Relaxed structures: Li2AgTaSeS3

The Li and Ta atoms of Li2AgTaSeS3 were arranged in different patterns on the sites that they share. All patterns used one cell of 16 atoms with 6 of these sites, and the atoms and the lattice relaxed.

Li2AgTaSeS3 (Cm), Cm order with 100% unlike pairs, relaxed in PBEsol (VASP):
{"group": "Cm", "cell": {"a": 8.525, "b": 8.758, "c": 5.856, "beta": 91.78}, "sites": [["Ag", "2a", 0.4977, 0.5, 0.4987], ["Li", "4b", 0.2478, 0.2549, 0.9926], ["S", "2a", 0.2766, 0.5, 0.2042], ["S", "4b", 0.4952, 0.2823, 0.7828], ["Se", "2a", 0.2399, 0, 0.2298], ["Ta", "2a", 0.4998, 0.5, 0.998]]}

Li2AgTaSeS3 (Cm), Cm order with 50% unlike pairs, relaxed in PBEsol (VASP):
{"group": "Cm", "cell": {"a": 11.661, "b": 8.109, "c": 9.819, "beta": 121.83}, "sites": [["Ag", "2a", 0.2406, 0, 0.9714], ["Ag", "2a", 0.4836, 0.5, 0.1985], ["Li", "2a", 0.4763, 0.5, 0.5357], ["Li", "2a", 0.4827, 0.5, 0.9128], ["Li", "4b", 0.1788, 0.2907, 0.1257], ["S", "2a", 0.2543, 0.5, 0.6364], ["S", "2a", 0.3191, 0.5, 0.2682], ["S", "4b", 0.0594, 0.2273, 0.7461], ["S", "4b", 0.4135, 0.226, 0.9965], ["Se", "2a", 0.2048, 0, 0.2058], ["Se", "2a", 0.2411, 0, 0.5746], ["Ta", "4b", 0.2471, 0.2376, 0.7393]]}
